Relaxed crystal structures

Ca3Y2Ni2 (P-6m2), relaxed in r2SCAN:
{"group": "P-6m2", "cell": {"a": 3.945, "c": 16.422}, "sites": [["Ni", "1c", "1/3", "2/3", 0], ["Ni", "1e", "2/3", "1/3", 0], ["Y", "2g", 0, 0, 0.1081], ["Ca", "2h", "1/3", "2/3", 0.3028], ["Ca", "1f", "2/3", "1/3", 0.5]]}

Ba8YNi (P-3m1), relaxed in r2SCAN:
{"group": "P-3m1", "cell": {"a": 4.372, "c": 65.98}, "sites": [["Ni", "2d", "1/3", "2/3", 0.0004], ["Y", "2c", 0, 0, 0.0237], ["Ba", "2d", "1/3", "2/3", 0.0735], ["Ba", "2d", "2/3", "1/3", 0.1313], ["Ba", "2c", 0, 0, 0.1884], ["Ba", "2d", "1/3", "2/3", 0.2452], ["Ba", "2d", "2/3", "1/3", 0.302], ["Ba", "2c", 0, 0, 0.3591], ["Ba", "2d", "1/3", "2/3", 0.417], ["Ba", "2d", "2/3", "1/3", 0.4726]]}
